Relaxed structures from a DFT study of a free-standing (111) film of 5 cation layers cut from polar orthorhombic (Pca21) HfO2; polar axis c, 1×2 cell, with 3 × (F⁻ added on the positive face and O replaced by F on the negative face) per 90 Å² cell

They can include metastable forms, forms that only their symmetry keeps from distorting, and reference structures, such as a clean host or a free molecule. Many lattices were held, and may come from another functional. Learned potentials proposed many of the starting structures, and made any amorphous part.

A film (6 F, 40 Hf and 77 O atoms), relaxed in r2SCAN+rVV10:
123
Lattice="7.1084 0 0 7.0753 12.638 0 0 0 28.2" pbc="T T F"
F 11.564 9.476 6.987
F 5.483 4.813 7.246
F 9.178 10.902 7.193
O 8.758 5.517 7.334
O 12.37 12.04 7.389
O 0.69 0.39 7.466
O 3.653 2.67 7.537
O 7.291 8.988 7.592
O 10.893 6.956 7.793
Hf 3.488 4.848 8.1
Hf 7.136 11.181 8.061
O 6.863 2.698 8.179
Hf 5.279 1.336 8.256
Hf 1.866 1.736 8.293
Hf 5.416 8.135 8.303
Hf 7.284 4.69 8.401
Hf 8.825 7.711 8.398
Hf 10.855 10.96 8.394
O 3.365 0.333 8.796
O 6.851 6.679 8.757
O 9.96 9.204 9.108
O 9.08 3.729 9.163
O 12.66 10.043 9.175
O 6.049 0.17 9.68
O 4.551 5.041 9.745
O 8.219 11.357 9.696
O 9.229 6.386 9.872
O 4.501 2.204 10.148
O 1.605 1.409 10.279
O 5.11 7.693 10.285
O 7.782 8.542 10.295
O 7.101 4.592 10.493
O 10.839 11.065 10.556
Hf 3.519 0.484 10.999
Hf 7.032 6.785 11.017
Hf 8.938 10.012 11.061
Hf 5.252 3.732 11.214
Hf 7.189 0.155 11.309
Hf 8.729 3.336 11.272
Hf 10.668 6.497 11.311
Hf 12.335 9.638 11.268
O 6.916 2.269 11.806
O 3.205 4.493 11.772
O 10.474 8.579 11.808
O 6.765 10.835 11.751
O 5.517 5.706 12.109
O 9.087 12.015 12.065
O 5.087 0.328 12.252
O 8.562 6.642 12.328
O 2.773 1.973 12.414
O 6.238 8.251 12.477
O 8.014 4.055 13.176
O 8.681 9.641 13.194
O 11.57 10.37 13.181
O 5.124 3.34 13.254
O 10.766 6.599 13.547
O 7.257 0.292 13.555
Hf 6.968 2.399 13.929
Hf 10.519 8.716 13.928
Hf 12.44 11.976 14.029
Hf 8.891 5.657 14.075
Hf 8.759 11.586 14.096
Hf 5.217 5.307 14.157
Hf 7.119 8.502 14.245
Hf 3.566 2.183 14.253
O 3.339 0.111 14.418
O 6.874 6.432 14.482
O 3.349 4.247 14.782
O 6.897 10.561 14.755
O 5.442 1.368 14.977
O 8.997 7.685 15.002
O 1.558 2.184 15.074
O 5.088 8.505 15.109
O 9.87 10.262 15.346
O 6.339 3.94 15.36
O 4.573 5.983 16.131
O 8.11 12.294 16.108
O 8.691 5.358 16.198
O 12.24 11.684 16.178
O 3.641 2.262 16.51
O 7.19 8.596 16.511
Hf 1.761 1.323 16.933
Hf 3.418 4.418 16.874
Hf 6.964 10.724 16.85
Hf 5.324 7.641 16.987
Hf 5.2 0.983 17.087
Hf 8.733 7.303 17.116
Hf 10.642 10.519 17.145
Hf 7.097 4.219 17.169
O 6.898 2.085 17.27
O 10.426 8.428 17.303
O 6.897 6.233 17.747
O 10.411 12.559 17.701
O 8.951 3.376 17.88
O 12.497 9.713 17.876
O 5.118 4.068 18.008
O 8.672 10.439 18.021
O 9.949 5.957 18.292
O 13.48 12.272 18.3
O 1.571 1.068 19.066
O 4.571 1.635 19.107
O 5.115 7.403 19.077
O 8.054 8.034 19.085
O 7.184 4.282 19.464
O 10.772 10.677 19.498
Hf 3.343 0.089 19.792
Hf 8.683 2.958 19.902
Hf 5.278 3.42 19.904
Hf 6.955 6.384 19.915
Hf 12.226 9.24 19.902
Hf 8.814 9.733 19.901
Hf 14.136 12.609 20.111
O 3.279 3.98 20.243
Hf 10.499 6.267 20.165
O 6.786 10.381 20.289
O 6.859 2.026 20.643
O 10.383 8.414 20.619
O 5.252 5.411 20.715
O 8.798 11.764 20.703
O 8.658 6.07 20.9
F 12.19 12.45 20.973
F 2.742 1.603 21.177
F 6.26 7.959 21.213

A film (6 F, 40 Hf and 77 O atoms), relaxed in r2SCAN+rVV10:
123
Lattice="7.1084 0 0 7.0753 12.638 0 0 0 28.2" pbc="T T F"
F 8.045 3.154 6.993
F 5.637 4.558 7.17
O 8.935 5.733 7.424
F 4.375 6.608 7.364
O 8.995 11.04 7.353
O 12.306 11.884 7.365
O 7.138 8.91 7.505
O 3.74 2.653 7.568
O 7.311 0.665 7.833
Hf 3.576 4.674 8.054
O 10.516 8.85 8.086
Hf 7.132 11.168 8.068
Hf 1.86 1.763 8.323
Hf 8.764 7.694 8.277
Hf 5.436 8.124 8.337
Hf 10.739 10.986 8.292
Hf 5.287 1.312 8.38
Hf 7.315 4.619 8.398
O 3.324 0.37 8.758
O 6.886 6.626 8.78
O 6.363 2.898 9.094
O 9.123 3.705 9.161
O 12.634 10.025 9.17
O 4.627 5.047 9.649
O 9.537 6.585 9.727
O 7.949 11.437 9.84
O 5.577 0.17 9.985
O 7.987 8.585 10.115
O 1.553 1.37 10.291
O 4.121 2.308 10.344
O 5.147 7.725 10.289
O 10.567 10.88 10.416
O 7.306 4.748 10.532
Hf 3.499 0.481 11.012
Hf 7.061 6.808 11.004
Hf 5.384 3.703 11.051
Hf 8.757 10.087 11.231
Hf 7.104 0.195 11.335
Hf 8.816 3.316 11.282
Hf 10.709 6.509 11.318
Hf 12.235 9.676 11.265
O 6.918 2.288 11.791
O 3.203 4.56 11.763
O 10.441 8.606 11.809
O 6.67 10.854 11.857
O 5.546 5.697 12.037
O 9.063 12.027 12.12
O 8.608 6.686 12.268
O 4.966 0.394 12.398
O 6.294 8.31 12.406
O 2.644 1.935 12.507
O 5.129 3.332 13.181
O 8.019 4.071 13.168
O 11.495 10.404 13.174
O 8.643 9.666 13.259
O 7.225 0.301 13.544
O 10.794 6.626 13.552
Hf 6.969 2.416 13.913
Hf 10.495 8.727 13.945
Hf 8.899 5.665 14.031
Hf 5.215 5.276 14.092
Hf 12.421 11.975 14.077
Hf 3.587 2.184 14.238
Hf 8.745 11.635 14.162
Hf 7.084 8.504 14.255
O 6.867 6.435 14.404
O 3.312 0.127 14.533
O 3.356 4.25 14.747
O 6.875 10.571 14.784
O 5.462 1.371 15.001
O 8.97 7.691 14.984
O 1.54 2.213 15.095
O 5.079 8.518 15.091
O 6.32 3.945 15.337
O 9.853 10.267 15.37
O 4.587 5.982 16.101
O 8.065 12.317 16.129
O 8.686 5.366 16.161
O 12.225 11.684 16.205
O 3.647 2.285 16.504
O 7.168 8.588 16.508
Hf 3.419 4.427 16.844
Hf 1.765 1.346 16.928
Hf 6.947 10.726 16.873
Hf 5.304 7.633 16.983
Hf 5.195 0.998 17.092
Hf 7.09 4.221 17.145
Hf 8.721 7.301 17.105
Hf 10.633 10.528 17.165
O 6.889 2.103 17.291
O 10.418 8.426 17.285
O 6.894 6.234 17.734
O 10.397 12.572 17.705
O 8.95 3.391 17.869
O 12.484 9.71 17.881
O 5.111 4.084 17.995
O 8.662 10.442 18.027
O 9.945 5.962 18.27
O 13.462 12.278 18.314
O 1.562 1.078 19.066
O 4.554 1.649 19.107
O 5.107 7.404 19.069
O 8.049 8.036 19.076
O 7.178 4.29 19.449
O 10.762 10.681 19.5
Hf 3.332 0.1 19.794
Hf 8.676 2.971 19.892
Hf 5.273 3.43 19.89
Hf 6.95 6.385 19.903
Hf 12.217 9.24 19.905
Hf 8.802 9.735 19.906
Hf 10.493 6.264 20.149
Hf 14.128 12.624 20.116
O 3.272 3.994 20.233
O 6.777 10.38 20.292
O 6.85 2.04 20.639
O 10.375 8.415 20.615
O 5.247 5.417 20.707
O 8.788 11.771 20.703
O 8.652 6.071 20.886
F 12.18 12.461 20.974
F 2.731 1.617 21.175
F 6.254 7.958 21.207

A film (6 F, 40 Hf and 77 O atoms), relaxed in r2SCAN+rVV10:
123
Lattice="7.1084 0 0 7.0753 12.638 0 0 0 28.2" pbc="T T F"
F 8.05 3.158 7.013
F 5.641 4.563 7.191
O 8.943 5.736 7.444
F 4.378 6.613 7.383
O 9.001 11.048 7.37
O 12.312 11.891 7.383
O 7.143 8.916 7.52
O 3.745 2.656 7.586
O 7.316 0.671 7.852
Hf 3.582 4.676 8.072
O 10.52 8.856 8.104
Hf 7.138 11.173 8.085
Hf 1.867 1.766 8.343
Hf 8.768 7.7 8.294
Hf 10.744 10.993 8.309
Hf 5.293 1.316 8.399
Hf 7.323 4.624 8.416
Hf 5.44 8.13 8.352
O 3.33 0.376 8.778
O 6.89 6.631 8.793
O 6.364 2.905 9.114
O 9.128 3.708 9.18
O 12.639 10.031 9.185
O 4.623 5.054 9.673
O 9.527 6.592 9.752
O 7.954 11.446 9.856
O 5.58 0.18 10.009
O 7.989 8.596 10.128
O 1.557 1.374 10.31
O 5.15 7.729 10.303
O 4.121 2.318 10.369
O 10.572 10.887 10.432
O 7.311 4.753 10.548
Hf 3.505 0.487 11.035
Hf 7.069 6.815 11.017
Hf 5.391 3.708 11.07
Hf 8.761 10.097 11.246
Hf 8.82 3.321 11.302
Hf 10.714 6.514 11.334
Hf 12.24 9.682 11.28
Hf 7.11 0.201 11.357
O 6.922 2.293 11.81
O 3.2 4.57 11.791
O 10.444 8.612 11.823
O 6.675 10.86 11.872
O 5.553 5.701 12.053
O 9.068 12.033 12.141
O 8.608 6.695 12.289
O 4.967 0.405 12.425
O 6.304 8.317 12.413
O 2.644 1.94 12.528
O 5.135 3.336 13.201
O 8.014 4.076 13.187
O 11.499 10.413 13.186
O 8.652 9.677 13.274
O 7.23 0.306 13.564
O 10.801 6.632 13.563
Hf 6.972 2.419 13.935
Hf 8.906 5.668 14.042
Hf 10.498 8.736 13.956
Hf 5.219 5.28 14.108
Hf 12.426 11.976 14.101
Hf 8.752 11.639 14.19
Hf 3.592 2.184 14.255
Hf 7.1 8.512 14.259
O 6.866 6.443 14.428
O 3.316 0.133 14.557
O 3.356 4.249 14.758
O 6.88 10.575 14.803
O 5.468 1.373 15.027
O 8.975 7.691 14.982
O 1.542 2.215 15.116
O 5.094 8.524 15.079
O 6.32 3.955 15.368
O 9.865 10.273 15.396
O 4.564 5.984 16.112
O 8.691 5.36 16.176
O 12.224 11.675 16.226
O 8.065 12.32 16.152
O 3.649 2.291 16.523
O 7.187 8.601 16.51
Hf 1.765 1.346 16.949
Hf 3.42 4.42 16.854
Hf 5.313 7.648 16.946
Hf 6.944 10.725 16.9
Hf 5.195 0.998 17.114
Hf 8.731 7.298 17.103
Hf 7.091 4.238 17.175
Hf 10.645 10.515 17.208
O 6.884 2.12 17.323
O 10.43 8.413 17.262
O 6.871 6.264 17.717
O 10.405 12.568 17.729
O 8.948 3.39 17.885
O 12.496 9.682 17.912
O 5.117 4.109 18.033
O 8.664 10.434 18.054
O 9.919 5.937 18.298
O 13.453 12.297 18.316
O 5.044 7.348 19.027
O 1.557 1.062 19.079
O 4.53 1.676 19.126
O 8.145 7.991 19.064
O 7.214 4.347 19.53
O 10.744 10.667 19.548
Hf 3.332 0.089 19.819
Hf 8.672 2.961 19.898
Hf 5.28 3.434 19.914
Hf 6.851 6.519 19.898
Hf 8.791 9.741 19.938
Hf 5.148 9.187 19.991
Hf 10.591 6.293 20.107
Hf 14.132 12.614 20.123
O 6.791 10.455 20.24
O 3.231 4.048 20.281
O 6.84 2.058 20.641
O 10.368 8.359 20.642
O 5.229 5.418 20.715
O 8.798 11.783 20.746
F 8.672 6.124 20.977
F 12.182 12.483 20.989
O 6.309 7.992 21.103
F 2.727 1.633 21.187
